Relaxed structures: P63/mmc Mg(0001) on C2/m NbTe2(20-1)

13 cells of Mg(0001) on 3 of NbTe2(20-1), with [2-750] along [010]; the film is strained by −0.8% and −2.6% in the plane and +0.9% along its normal. The learned potential PET-MAD placed the film on the substrate, for up to three pairs of terminations. DFT then relaxed up to 6 Å on each side of the interface, with the rest of the substrate held and the rest of the film rigid, and the same atoms of each slab alone.

The interface (Mg65Nb18Te36), relaxed in r2SCAN+rVV10:
119
Lattice="-11.0349 0 0 -5.5174 -9.7356 0 0 0 38.4" pbc="T T F"
Te -11.04 -4.24 7.442
Te -7.362 -4.24 7.442
Te -3.683 -4.24 7.442
Te -9.196 -1.142 7.404
Te -5.518 -1.142 7.404
Te -1.839 -1.142 7.404
Te -12.878 -7.592 7.929
Te -9.199 -7.592 7.929
Te -5.521 -7.592 7.929
Nb -11.033 -0.468 9.321
Nb -7.354 -0.468 9.321
Nb -3.676 -0.468 9.321
Nb -11.038 -6.013 9.44
Nb -7.36 -6.013 9.44
Nb -3.682 -6.013 9.44
Nb -9.202 -3.236 9.368
Nb -5.524 -3.236 9.368
Nb -1.845 -3.236 9.368
Te -14.717 -8.621 10.795
Te -11.039 -8.621 10.795
Te -7.361 -8.621 10.795
Te -12.877 -5.327 11.344
Te -9.198 -5.327 11.344
Te -5.52 -5.327 11.344
Te -11.038 -2.27 11.287
Te -7.36 -2.27 11.287
Te -3.682 -2.27 11.287
Te -12.856 -7.816 14.094
Te -9.235 -7.808 14.097
Te -5.597 -7.802 14.101
Te -5.493 -1.133 14.139
Te -1.898 -1.124 14.148
Te -9.22 -1.069 14.268
Te -11.044 -4.486 14.648
Te -7.393 -4.477 14.639
Te -3.684 -4.471 14.576
Nb -14.733 -7.072 15.939
Nb -11.034 -7.082 16.027
Nb -7.441 -7.063 16.015
Nb -5.506 -2.932 16.116
Nb -1.867 -2.916 16.137
Nb -7.185 -0.159 16.101
Nb -3.704 -0.104 16.145
Nb -0.209 -0.139 16.104
Nb -9.225 -2.927 16.153
Te -12.931 -5.511 17.516
Te -5.531 -5.527 17.509
Te -9.25 -5.518 17.623
Te -14.731 -8.877 17.885
Te -11.062 -8.839 18.091
Te -7.407 -8.803 18.083
Te -7.347 -2.261 18.057
Te -3.699 -2.251 18.063
Te -11.068 -2.211 18.084
Mg -5.364 -5.996 20.447
Mg -8.347 -6.731 20.464
Mg -13.403 -5.298 20.457
Mg -10.437 -4.552 20.579
Mg -3.662 -0.061 20.614
Mg -14.295 -8.28 20.719
Mg -11.32 -7.521 20.737
Mg -6.644 -0.791 20.697
Mg -6.217 -9.014 20.781
Mg -7.479 -3.774 20.751
Mg -4.499 -3.061 20.779
Mg -1.535 -2.311 20.752
Mg -9.618 -1.532 20.765
Mg -9.575 -8.019 23.241
Mg -6.64 -7.242 23.236
Mg -14.702 -6.506 23.23
Mg -15.545 -9.523 23.334
Mg -12.567 -8.773 23.313
Mg -11.729 -5.77 23.281
Mg -8.77 -5.044 23.293
Mg -5.794 -4.292 23.316
Mg -2.802 -3.55 23.302
Mg -10.863 -2.806 23.315
Mg -7.899 -2.04 23.332
Mg -4.926 -1.275 23.276
Mg -1.96 -0.543 23.291
Mg -6.227 -9.008 25.911
Mg -14.291 -8.259 25.911
Mg -11.32 -7.51 25.911
Mg -8.349 -6.761 25.911
Mg -5.378 -6.012 25.911
Mg -13.442 -5.263 25.911
Mg -10.471 -4.514 25.911
Mg -7.5 -3.765 25.911
Mg -4.529 -3.016 25.911
Mg -1.558 -2.268 25.911
Mg -9.622 -1.519 25.911
Mg -6.651 -0.77 25.911
Mg -3.68 -0.021 25.911
Mg -15.546 -9.527 28.525
Mg -12.575 -8.778 28.525
Mg -9.604 -8.03 28.525
Mg -6.633 -7.281 28.525
Mg -14.697 -6.532 28.525
Mg -11.726 -5.783 28.525
Mg -8.755 -5.034 28.525
Mg -5.784 -4.285 28.525
Mg -2.813 -3.536 28.525
Mg -10.877 -2.787 28.525
Mg -7.906 -2.038 28.525
Mg -4.935 -1.29 28.525
Mg -1.964 -0.541 28.525
Mg -6.228 -9.009 31.163
Mg -14.292 -8.26 31.163
Mg -11.321 -7.511 31.163
Mg -8.35 -6.762 31.163
Mg -5.379 -6.013 31.163
Mg -13.443 -5.264 31.163
Mg -10.473 -4.516 31.163
Mg -7.502 -3.767 31.163
Mg -4.531 -3.018 31.163
Mg -1.56 -2.269 31.163
Mg -9.624 -1.52 31.163
Mg -6.653 -0.771 31.163
Mg -3.682 -0.022 31.163

The strained slab of P63/mmc Mg(0001) alone (Mg65), relaxed in r2SCAN+rVV10:
65
Lattice="-11.0349 0 0 -5.5174 -9.7356 0 0 0 24" pbc="T T F"
Mg -9.202 -9.685 6.751
Mg -6.232 -8.937 6.755
Mg -14.294 -8.188 6.754
Mg -11.324 -7.441 6.758
Mg -8.352 -6.69 6.753
Mg -5.382 -5.941 6.754
Mg -13.446 -5.191 6.752
Mg -10.476 -4.443 6.753
Mg -7.506 -3.694 6.751
Mg -4.532 -2.944 6.758
Mg -1.561 -2.195 6.753
Mg -9.626 -1.447 6.752
Mg -6.654 -0.699 6.75
Mg -15.539 -9.457 9.391
Mg -12.569 -8.709 9.392
Mg -9.597 -7.959 9.39
Mg -6.626 -7.21 9.389
Mg -14.69 -6.462 9.388
Mg -11.72 -5.713 9.39
Mg -8.749 -4.964 9.389
Mg -5.778 -4.215 9.389
Mg -2.807 -3.467 9.391
Mg -10.87 -2.718 9.389
Mg -7.899 -1.968 9.389
Mg -4.928 -1.219 9.39
Mg -1.957 -0.471 9.391
Mg -9.198 -9.683 11.998
Mg -6.227 -8.934 11.998
Mg -14.291 -8.186 11.998
Mg -11.32 -7.437 11.998
Mg -8.349 -6.688 11.998
Mg -5.378 -5.939 11.998
Mg -13.442 -5.19 11.998
Mg -10.471 -4.441 11.998
Mg -7.5 -3.692 11.998
Mg -4.529 -2.943 11.998
Mg -1.558 -2.195 11.998
Mg -9.622 -1.446 11.998
Mg -6.651 -0.697 11.998
Mg -15.546 -9.454 14.612
Mg -12.575 -8.706 14.612
Mg -9.604 -7.957 14.612
Mg -6.633 -7.208 14.612
Mg -3.662 -6.459 14.612
Mg -11.726 -5.71 14.612
Mg -8.755 -4.961 14.612
Mg -5.784 -4.212 14.612
Mg -2.813 -3.463 14.612
Mg -10.877 -2.714 14.612
Mg -7.906 -1.966 14.612
Mg -4.935 -1.217 14.612
Mg -1.964 -0.468 14.612
Mg -9.199 -9.685 17.25
Mg -6.228 -8.936 17.25
Mg -14.292 -8.187 17.25
Mg -11.321 -7.438 17.25
Mg -8.35 -6.689 17.25
Mg -5.379 -5.94 17.25
Mg -13.443 -5.191 17.25
Mg -10.473 -4.442 17.25
Mg -7.502 -3.694 17.25
Mg -4.531 -2.945 17.25
Mg -1.56 -2.196 17.25
Mg -9.624 -1.447 17.25
Mg -6.653 -0.698 17.25
